Relaxed structures: LiLaAg2P2

The outermost plane of Ag on both faces of a (10-10) film of LiLaAg2P2 was replaced by Cu, In or Au. The film has 24 atoms in its cell. They relaxed, at the in-plane lattice that an earlier step gave it.

A (10-10) film of LiLaAg2P2, about 15 Å thick (on the ordered crystal's own axes), relaxed in PBEsol (VASP):
24
Lattice="4.2615 0 0 0 6.9173 0 0 0 26.5325" pbc="T T F"
P 0 5.382 6.58
Ag 0 0.871 6.78
Li 2.131 6.629 7.488
La 2.131 3.684 7.722
P 0 2.005 8.894
Ag 0 5.877 9.062
Ag 2.131 1.145 10.002
P 2.131 5.284 10.261
Li 0 0.07 11.406
La 0 3.517 11.44
P 2.131 1.731 12.553
Ag 2.131 5.854 12.73
Ag 0 1.063 13.802
P 0 5.186 13.98
La 2.131 3.4 15.093
Li 2.131 6.848 15.126
P 0 1.633 16.271
Ag 0 5.772 16.53
Ag 2.131 1.04 17.471
P 2.131 4.912 17.639
La 0 3.234 18.811
Li 0 0.288 19.045
Ag 2.131 6.046 19.753
P 2.131 1.535 19.953

A (10-10) film of LiLaAg2P2, about 15 Å thick (on the ordered crystal's own axes), with Cu for the outermost Ag, relaxed in PBEsol (VASP):
24
Lattice="4.2615 0 0 0 6.9173 0 0 0 26.4076" pbc="T T F"
Li 2.131 6.494 5.719
P 0 5.524 6.435
Cu 0 0.702 7.119
La 2.131 3.844 7.722
P 0 2.111 8.778
Ag 0 5.93 9.024
Ag 2.131 1.145 9.816
P 2.131 5.327 10.228
Li 0 0.112 11.335
La 0 3.525 11.377
P 2.131 1.729 12.451
Ag 2.131 5.857 12.688
Ag 0 1.061 13.72
P 0 5.188 13.957
La 2.131 3.392 15.03
Li 2.131 6.806 15.073
P 0 1.59 16.18
Ag 0 5.772 16.592
Ag 2.131 0.988 17.384
P 2.131 4.807 17.63
La 0 3.073 18.686
Cu 2.131 6.215 19.289
P 2.131 1.393 19.973
Li 0 0.423 20.689

A (10-10) film of LiLaAg2P2, about 15 Å thick (on the ordered crystal's own axes), with In for the outermost Ag, relaxed in PBEsol (VASP):
24
Lattice="4.2615 0 0 0 6.9173 0 0 0 26.4076" pbc="T T F"
In 0 1.058 6.02
P 0 5.399 6.582
La 2.131 3.624 7.632
Li 2.131 6.76 7.555
P 0 1.834 8.834
Ag 0 5.929 9.002
Ag 2.131 1.154 10.006
P 2.131 5.232 10.189
La 0 3.496 11.349
Li 0 0.064 11.369
P 2.131 1.722 12.514
Ag 2.131 5.829 12.64
Ag 0 1.089 13.767
P 0 5.195 13.893
Li 2.131 6.853 15.038
La 2.131 3.421 15.059
P 0 1.685 16.219
Ag 0 5.763 16.401
Ag 2.131 0.988 17.406
P 2.131 5.083 17.574
La 0 3.294 18.776
Li 0 0.158 18.852
P 2.131 1.519 19.825
In 2.131 5.86 20.388

A (10-10) film of LiLaAg2P2, about 15 Å thick (on the ordered crystal's own axes), with Au for the outermost Ag, relaxed in PBEsol (VASP):
24
Lattice="4.2615 0 0 0 6.9173 0 0 0 26.4076" pbc="T T F"
Li 2.131 6.443 5.656
P 0 5.376 6.343
Au 0 0.721 7.011
La 2.131 3.737 7.672
P 0 2.128 8.859
Ag 0 5.779 8.989
Ag 2.131 1.16 9.89
P 2.131 5.316 10.197
Li 0 0.096 11.293
La 0 3.531 11.398
P 2.131 1.729 12.479
Ag 2.131 5.876 12.675
Ag 0 1.041 13.733
P 0 5.188 13.929
La 2.131 3.386 15.01
Li 2.131 6.821 15.114
P 0 1.602 16.211
Ag 0 5.758 16.518
Ag 2.131 1.138 17.419
P 2.131 4.789 17.549
La 0 3.18 18.736
Au 2.131 6.196 19.397
P 2.131 1.541 20.064
Li 0 0.474 20.751
